Relaxed structures: I-42m Zr3GeO8(001) on P63mc ZnO(10-10)

2 cells of Zr3GeO8(001) on 3 of ZnO(10-10), with [010] along [0001]; the film is strained by +3.9% and −3.2% in the plane and +0.4% along its normal. The learned potential PET-MAD placed the film on the substrate, for up to three pairs of terminations. DFT then relaxed up to 6 Å on each side of the interface, with the rest of the substrate held and the rest of the film rigid, and the same atoms of each slab alone.

The interface (8 Ge, 112 O, 48 Zn and 24 Zr atoms), relaxed in r2SCAN+rVV10:
192
Lattice="0 5.2019 0 -9.6961 0 0 0 0 56" pbc="T T F"
O -8.083 3.217 6.865
O -4.851 3.217 6.865
O -1.619 3.217 6.865
Zn -8.087 5.027 7.189
Zn -4.855 5.027 7.189
Zn -1.623 5.027 7.189
Zn -6.467 2.608 7.668
Zn -3.235 2.608 7.668
Zn -0.003 2.608 7.668
O -6.471 0.644 7.794
O -3.239 0.644 7.794
O -0.007 0.644 7.794
O -6.465 3.235 9.624
O -3.233 3.235 9.624
O -0.001 3.235 9.624
Zn -6.465 5.194 9.697
Zn -3.233 5.194 9.697
Zn -0.001 5.194 9.697
Zn -8.081 2.624 10.541
Zn -4.849 2.624 10.541
Zn -1.617 2.624 10.541
O -8.081 0.644 10.573
O -4.849 0.644 10.573
O -1.617 0.644 10.573
Zn -8.08 0.002 12.427
Zn -4.848 0.002 12.427
Zn -1.616 0.002 12.427
O -8.08 3.228 12.427
O -4.848 3.228 12.427
O -1.616 3.228 12.427
O -6.464 0.627 13.36
O -3.232 0.627 13.36
O 0 0.627 13.36
Zn -6.464 2.603 13.36
Zn -3.232 2.603 13.36
Zn 0 2.603 13.36
Zn -6.464 0.002 15.226
Zn -3.232 0.002 15.226
Zn 0 0.002 15.226
O -6.464 3.228 15.226
O -3.232 3.228 15.226
O 0 3.228 15.226
O -8.08 0.627 16.159
O -4.848 0.627 16.159
O -1.616 0.627 16.159
Zn -8.08 2.603 16.159
Zn -4.848 2.603 16.159
Zn -1.616 2.603 16.159
Zn -8.08 0.002 18.025
Zn -4.848 0.002 18.025
Zn -1.616 0.002 18.025
O -8.08 3.228 18.025
O -4.848 3.228 18.025
O -1.616 3.228 18.025
O -6.464 0.627 18.958
O -3.232 0.627 18.958
O 0 0.627 18.958
Zn -6.464 2.603 18.958
Zn -3.232 2.603 18.958
Zn 0 2.603 18.958
Zn -6.464 0.002 20.824
Zn -3.232 0.002 20.824
Zn 0 0.002 20.824
O -6.464 3.228 20.824
O -3.232 3.228 20.824
O 0 3.228 20.824
O -8.08 0.627 21.757
O -4.848 0.627 21.757
O -1.616 0.627 21.757
Zn -8.08 2.603 21.757
Zn -4.848 2.603 21.757
Zn -1.616 2.603 21.757
Zn -8.157 0.037 23.62
O -4.79 3.22 23.593
O -8.131 3.269 23.597
O -1.615 3.258 23.617
Zn -4.785 5.186 23.613
Zn -1.609 0.039 23.68
O -6.463 0.637 24.418
Zn -6.47 2.598 24.367
Zn -3.198 2.557 24.545
Zn -0.023 2.697 24.61
O -3.238 0.578 24.666
O 0 0.714 24.652
O -6.403 3.234 26.19
Zn -6.501 5.187 26.222
O -3.241 3.123 26.407
O -9.692 3.445 26.44
Zn -9.595 0.234 26.597
Zn -3.269 5.102 26.588
Zn -4.893 2.405 27.107
Zn -8.005 2.821 27.21
O -5.018 0.353 27.449
O -1.665 0.69 27.433
O -7.85 0.89 27.402
Zn -1.577 2.771 27.463
O -7.555 3.942 28.838
O -2.523 3.95 28.947
O -0.38 2.117 29.02
O -5.369 2.333 28.999
Zr -6.402 0.457 29.221
Zr -1.531 0.469 29.593
Zr -3.978 3.185 30.119
Zr -8.741 3.041 30.169
O -7.651 1.345 30.632
O -5.047 4.89 30.587
O -2.912 1.45 30.663
O -0.105 4.769 30.702
O -2.659 4.163 31.637
O -0.338 2.093 31.69
O -5.109 2.216 31.715
O -7.535 4.045 31.68
Zr -8.746 0.489 32.459
Zr -3.946 0.564 32.456
Ge -1.504 3.139 32.523
Ge -6.338 3.127 32.576
O -7.379 1.97 33.416
O -2.565 2.028 33.397
O -0.437 4.236 33.407
O -5.306 4.295 33.413
O -4.885 1.543 34.19
O -0.021 1.51 34.193
O -7.796 4.708 34.177
O -2.96 4.738 34.173
Zr -8.767 3.128 35.035
Zr -3.918 3.128 35.035
Zr -6.343 0.526 35.199
Zr -1.495 0.526 35.199
O -7.317 2.135 36.066
O -2.469 2.135 36.066
O -5.369 4.119 36.066
O -0.521 4.119 36.066
O -4.993 1.588 36.812
O -0.145 1.588 36.812
O -7.694 4.665 36.81
O -2.845 4.665 36.81
Ge -8.767 0.526 37.742
Ge -3.919 0.526 37.742
Zr -6.342 3.127 37.739
Zr -1.494 3.127 37.739
O -7.692 1.592 38.67
O -2.844 1.592 38.67
O -4.993 4.66 38.67
O -0.145 4.66 38.67
O -5.373 2.139 39.414
O -0.525 2.139 39.414
O -7.31 4.114 39.418
O -2.462 4.114 39.418
Zr -6.342 0.527 40.281
Zr -1.494 0.527 40.281
Zr -8.767 3.127 40.446
Zr -3.919 3.127 40.446
O -7.793 1.518 41.313
O -2.945 1.518 41.313
O -4.893 4.736 41.313
O -0.045 4.736 41.313
O -5.269 2.064 42.057
O -0.421 2.064 42.057
O -7.417 4.189 42.059
O -2.569 4.189 42.059
Zr -8.766 0.526 42.986
Zr -3.918 0.526 42.986
Ge -6.343 3.127 42.989
Ge -1.495 3.127 42.989
O -7.417 2.059 43.916
O -2.569 2.059 43.916
O -5.268 4.193 43.916
O -0.419 4.193 43.916
O -4.894 1.497 44.704
O -0.046 1.497 44.704
O -7.79 4.757 44.702
O -2.942 4.757 44.702
Zr -8.767 3.128 45.496
Zr -3.918 3.128 45.496
Zr -6.342 0.524 45.764
Zr -1.494 0.524 45.764
O -7.319 2.166 46.517
O -2.471 2.166 46.517
O -5.373 4.079 46.517
O -0.525 4.079 46.517
O -5.059 1.544 47.496
O -0.211 1.544 47.496
O -7.633 4.696 47.492
O -2.785 4.696 47.492
Zr -6.346 3.122 48.188
Zr -1.498 3.122 48.188
Ge -8.768 0.52 48.45
Ge -3.92 0.52 48.45
O -7.674 1.766 49.134
O -2.826 1.766 49.134
O -5.017 4.477 49.13
O -0.169 4.477 49.13

The strained slab of I-42m Zr3GeO8(001) alone (8 Ge, 64 O and 24 Zr atoms), relaxed in r2SCAN+rVV10:
96
Lattice="0 5.2019 0 -9.6961 0 0 0 0 33.6" pbc="T T F"
O -5.212 1.947 6.707
O -0.364 1.947 6.707
O -7.48 4.33 6.706
O -2.632 4.33 6.706
Zr -6.346 0.536 7.587
Zr -1.498 0.536 7.587
Zr -8.77 3.138 7.707
Zr -3.922 3.138 7.707
O -7.777 1.554 8.536
O -2.929 1.554 8.536
O -4.912 4.725 8.536
O -0.064 4.725 8.536
O -5.256 2.07 9.378
O -0.408 2.07 9.379
O -7.432 4.211 9.377
O -2.584 4.211 9.377
Zr -8.769 0.54 10.26
Zr -3.921 0.54 10.26
Ge -6.345 3.141 10.275
Ge -1.497 3.14 10.275
O -7.427 2.066 11.182
O -2.579 2.066 11.182
O -5.263 4.215 11.183
O -0.415 4.215 11.183
O -7.796 4.75 11.948
O -2.948 4.75 11.948
O -4.893 1.531 11.95
O -0.045 1.531 11.95
Zr -8.769 3.142 12.806
Zr -3.921 3.142 12.806
Zr -6.346 0.539 12.971
Zr -1.498 0.539 12.971
O -7.319 2.148 13.838
O -2.471 2.148 13.838
O -5.372 4.133 13.838
O -0.524 4.133 13.838
O -4.995 1.601 14.584
O -0.147 1.601 14.584
O -7.696 4.679 14.582
O -2.848 4.679 14.582
Ge -8.77 0.539 15.514
Ge -3.922 0.539 15.514
Zr -6.345 3.14 15.511
Zr -1.497 3.14 15.511
O -7.694 1.605 16.442
O -2.846 1.605 16.442
O -4.995 4.673 16.441
O -0.147 4.673 16.441
O -5.376 2.153 17.186
O -0.528 2.153 17.186
O -7.313 4.127 17.189
O -2.465 4.127 17.189
Zr -6.345 0.541 18.053
Zr -1.497 0.541 18.053
Zr -8.77 3.14 18.217
Zr -3.922 3.14 18.217
O -7.796 1.532 19.085
O -2.948 1.532 19.085
O -4.896 4.749 19.085
O -0.047 4.749 19.085
O -5.272 2.078 19.829
O -0.424 2.078 19.829
O -7.419 4.202 19.831
O -2.571 4.202 19.831
Zr -8.769 0.539 20.758
Zr -3.921 0.539 20.758
Ge -6.346 3.14 20.761
Ge -1.498 3.14 20.761
O -7.419 2.072 21.688
O -2.571 2.072 21.688
O -5.27 4.206 21.688
O -0.422 4.206 21.688
O -4.897 1.51 22.476
O -0.049 1.51 22.476
O -7.793 4.771 22.474
O -2.945 4.771 22.474
Zr -8.769 3.141 23.267
Zr -3.921 3.141 23.267
Zr -6.345 0.537 23.536
Zr -1.496 0.537 23.536
O -7.322 2.179 24.289
O -2.474 2.179 24.289
O -5.375 4.093 24.289
O -0.527 4.093 24.289
O -5.062 1.557 25.267
O -0.214 1.557 25.267
O -7.636 4.709 25.264
O -2.788 4.709 25.264
Zr -6.348 3.135 25.96
Zr -1.5 3.135 25.96
Ge -8.771 0.533 26.222
Ge -3.923 0.533 26.222
O -7.677 1.779 26.906
O -2.829 1.779 26.906
O -5.019 4.491 26.902
O -0.171 4.491 26.902

The interface (8 Ge, 112 O, 48 Zn and 24 Zr atoms), relaxed in r2SCAN+rVV10:
192
Lattice="0 5.2019 0 -9.6961 0 0 0 0 56" pbc="T T F"
O -8.083 3.217 6.969
O -4.851 3.217 6.969
O -1.619 3.217 6.969
Zn -8.087 5.027 7.292
Zn -4.855 5.027 7.292
Zn -1.623 5.027 7.292
Zn -6.467 2.608 7.771
Zn -3.235 2.608 7.771
Zn -0.003 2.608 7.771
O -6.471 0.644 7.897
O -3.239 0.644 7.897
O -0.007 0.644 7.897
O -6.465 3.235 9.727
O -3.233 3.235 9.727
O -0.001 3.235 9.727
Zn -6.465 5.194 9.8
Zn -3.233 5.194 9.8
Zn -0.001 5.194 9.8
Zn -8.081 2.624 10.644
Zn -4.849 2.624 10.644
Zn -1.617 2.624 10.644
O -8.081 0.644 10.676
O -4.849 0.644 10.676
O -1.617 0.644 10.676
Zn -8.08 0.002 12.53
Zn -4.848 0.002 12.53
Zn -1.616 0.002 12.53
O -8.08 3.228 12.53
O -4.848 3.228 12.53
O -1.616 3.228 12.53
O -6.464 0.627 13.463
O -3.232 0.627 13.463
O 0 0.627 13.463
Zn -6.464 2.603 13.463
Zn -3.232 2.603 13.463
Zn 0 2.603 13.463
Zn -6.464 0.002 15.329
Zn -3.232 0.002 15.329
Zn 0 0.002 15.329
O -6.464 3.228 15.329
O -3.232 3.228 15.329
O 0 3.228 15.329
O -8.08 0.627 16.262
O -4.848 0.627 16.262
O -1.616 0.627 16.262
Zn -8.08 2.603 16.262
Zn -4.848 2.603 16.262
Zn -1.616 2.603 16.262
Zn -8.08 0.002 18.128
Zn -4.848 0.002 18.128
Zn -1.616 0.002 18.128
O -8.08 3.228 18.128
O -4.848 3.228 18.128
O -1.616 3.228 18.128
O -6.464 0.627 19.061
O -3.232 0.627 19.061
O 0 0.627 19.061
Zn -6.464 2.603 19.061
Zn -3.232 2.603 19.061
Zn 0 2.603 19.061
Zn -6.464 0.002 20.927
Zn -3.232 0.002 20.927
Zn 0 0.002 20.927
O -6.464 3.228 20.927
O -3.232 3.228 20.927
O 0 3.228 20.927
O -8.08 0.627 21.86
O -4.848 0.627 21.86
O -1.616 0.627 21.86
Zn -8.08 2.603 21.86
Zn -4.848 2.603 21.86
Zn -1.616 2.603 21.86
Zn -8.017 0.058 23.738
O -1.694 3.227 23.681
O -8.039 3.289 23.686
O -4.844 3.277 23.704
Zn -1.689 5.192 23.734
Zn -4.843 0.054 23.802
Zn -0.005 2.595 24.42
O -0.016 0.639 24.554
Zn -3.277 2.549 24.626
Zn -6.442 2.721 24.675
O -3.221 0.571 24.835
O -6.462 0.745 24.755
O -0.114 3.257 26.224
Zn -9.662 0 26.392
O -3.243 3.117 26.477
O -6.474 3.517 26.482
Zn -6.602 0.292 26.716
Zn -3.192 5.085 26.805
Zn -1.573 2.347 27.096
Zn -8.181 2.85 27.174
O -8.331 0.964 27.484
Zn -4.925 2.801 27.493
O -4.828 0.75 27.616
O -1.402 0.283 27.694
O -8.564 4.008 28.819
O -3.846 4.077 28.895
O -6.219 2.194 29
O -1.308 2.372 28.999
Zr -0.175 0.539 29.541
Zr -4.993 0.574 29.759
Ge -7.431 3.153 29.847
Ge -2.604 3.232 29.806
O -8.45 1.916 30.61
O -3.579 1.954 30.589
O -6.389 4.377 30.611
O -1.579 4.444 30.596
O -8.872 4.665 31.332
O -1.075 1.567 31.399
O -4.011 4.696 31.427
O -5.95 1.585 31.474
Zr -0.131 3.132 32.262
Zr -4.983 3.154 32.333
Zr -7.451 0.532 32.366
Zr -2.522 0.537 32.377
O -8.397 2.141 33.273
O -3.535 2.125 33.274
O -6.472 4.128 33.267
O -1.605 4.102 33.255
O -1.237 1.572 34.037
O -3.936 4.641 34.04
O -8.778 4.673 34.012
O -6.079 1.599 34.057
Ge -5 0.52 34.957
Ge -0.152 0.52 34.957
Zr -7.423 3.121 34.954
Zr -2.575 3.121 34.954
O -8.773 1.587 35.884
O -3.925 1.587 35.884
O -6.074 4.654 35.884
O -1.226 4.654 35.884
O -6.455 2.134 36.629
O -1.606 2.134 36.629
O -8.392 4.108 36.632
O -3.544 4.108 36.632
Zr -7.424 0.522 37.496
Zr -2.576 0.522 37.496
Zr -5 3.121 37.66
Zr -0.152 3.121 37.66
O -8.874 1.513 38.528
O -4.026 1.513 38.528
O -5.974 4.731 38.527
O -1.126 4.731 38.527
O -6.351 2.059 39.272
O -1.503 2.059 39.272
O -8.498 4.183 39.274
O -3.65 4.183 39.274
Zr -5 0.52 40.201
Zr -0.152 0.52 40.201
Ge -7.424 3.121 40.204
Ge -2.576 3.121 40.204
O -8.498 2.053 41.131
O -3.65 2.053 41.131
O -6.349 4.187 41.131
O -1.501 4.187 41.131
O -5.968 1.507 41.879
O -1.119 1.507 41.879
O -8.879 4.735 41.875
O -4.03 4.735 41.875
Zr -5 3.123 42.743
Zr -0.152 3.123 42.743
Zr -7.424 0.52 42.907
Zr -2.576 0.52 42.907
O -8.398 2.13 43.774
O -3.55 2.13 43.774
O -6.45 4.114 43.774
O -1.602 4.114 43.774
O -6.085 1.597 44.536
O -1.236 1.597 44.536
O -8.765 4.647 44.533
O -3.917 4.647 44.533
Ge -5.001 0.52 45.44
Ge -0.153 0.52 45.44
Zr -7.425 3.122 45.46
Zr -2.577 3.122 45.46
O -8.759 1.587 46.34
O -3.911 1.587 46.34
O -6.09 4.659 46.342
O -1.242 4.659 46.342
O -6.432 2.111 47.181
O -1.584 2.111 47.181
O -8.417 4.142 47.181
O -3.569 4.142 47.181
Zr -7.428 0.527 48.008
Zr -2.579 0.527 48.008
Zr -5.003 3.129 48.131
Zr -0.155 3.129 48.131
O -8.707 1.729 49.021
O -3.859 1.729 49.021
O -6.144 4.532 49.021
O -1.296 4.532 49.021

The strained slab of I-42m Zr3GeO8(001) alone (8 Ge, 64 O and 24 Zr atoms), relaxed in r2SCAN+rVV10:
96
Lattice="0 5.2019 0 -9.6961 0 0 0 0 33.6" pbc="T T F"
O -6.285 1.499 6.707
O -1.437 1.499 6.706
O -8.483 3.989 6.713
O -3.635 3.989 6.714
Ge -7.383 2.75 7.376
Ge -2.534 2.749 7.376
Zr -4.952 0.166 7.652
Zr -0.104 0.166 7.651
O -6.223 3.777 8.291
O -1.375 3.777 8.291
O -8.474 1.722 8.385
O -3.627 1.723 8.385
O -5.929 1.161 9.333
O -1.081 1.161 9.333
O -8.846 4.465 9.334
O -3.998 4.464 9.334
Zr -5.115 2.895 10.066
Zr -0.267 2.895 10.065
Zr -7.527 0.422 10.334
Zr -2.679 0.422 10.334
O -8.42 2.099 11.12
O -3.572 2.099 11.12
O -6.438 4.029 11.116
O -1.59 4.028 11.116
O -6.101 1.552 11.907
O -1.253 1.552 11.907
O -8.722 4.679 11.975
O -3.874 4.679 11.975
Ge -5.011 0.514 12.838
Ge -0.163 0.514 12.838
Zr -7.435 3.115 12.835
Zr -2.587 3.115 12.835
O -8.784 1.581 13.765
O -3.936 1.581 13.765
O -6.085 4.648 13.765
O -1.237 4.648 13.765
O -6.466 2.128 14.509
O -1.617 2.128 14.509
O -8.403 4.102 14.513
O -3.555 4.102 14.513
Zr -7.435 0.516 15.377
Zr -2.587 0.516 15.377
Zr -5.011 3.115 15.541
Zr -0.163 3.115 15.541
O -8.885 1.507 16.409
O -4.037 1.507 16.409
O -5.985 4.725 16.409
O -1.137 4.725 16.409
O -6.362 2.053 17.153
O -1.514 2.053 17.153
O -8.509 4.177 17.155
O -3.661 4.177 17.155
Zr -5.011 0.514 18.082
Zr -0.163 0.514 18.082
Ge -7.435 3.115 18.084
Ge -2.587 3.115 18.084
O -8.509 2.047 19.012
O -3.661 2.047 19.012
O -6.36 4.181 19.012
O -1.512 4.181 19.012
O -5.979 1.501 19.76
O -1.131 1.501 19.76
O -8.89 4.729 19.756
O -4.042 4.729 19.756
Zr -5.011 3.117 20.624
Zr -0.163 3.117 20.624
Zr -7.435 0.514 20.788
Zr -2.587 0.514 20.788
O -8.409 2.124 21.655
O -3.561 2.124 21.655
O -6.461 4.108 21.655
O -1.613 4.108 21.655
O -6.096 1.591 22.417
O -1.248 1.591 22.417
O -8.776 4.641 22.415
O -3.928 4.641 22.415
Ge -5.012 0.514 23.321
Ge -0.164 0.514 23.321
Zr -7.436 3.116 23.341
Zr -2.588 3.116 23.341
O -8.77 1.581 24.221
O -3.922 1.581 24.221
O -6.101 4.653 24.223
O -1.253 4.653 24.223
O -6.443 2.105 25.062
O -1.595 2.105 25.062
O -8.428 4.136 25.061
O -3.58 4.136 25.061
Zr -7.439 0.521 25.889
Zr -2.59 0.521 25.889
Zr -5.014 3.123 26.012
Zr -0.166 3.123 26.012
O -8.719 1.723 26.902
O -3.87 1.723 26.902
O -6.155 4.526 26.902
O -1.307 4.526 26.902
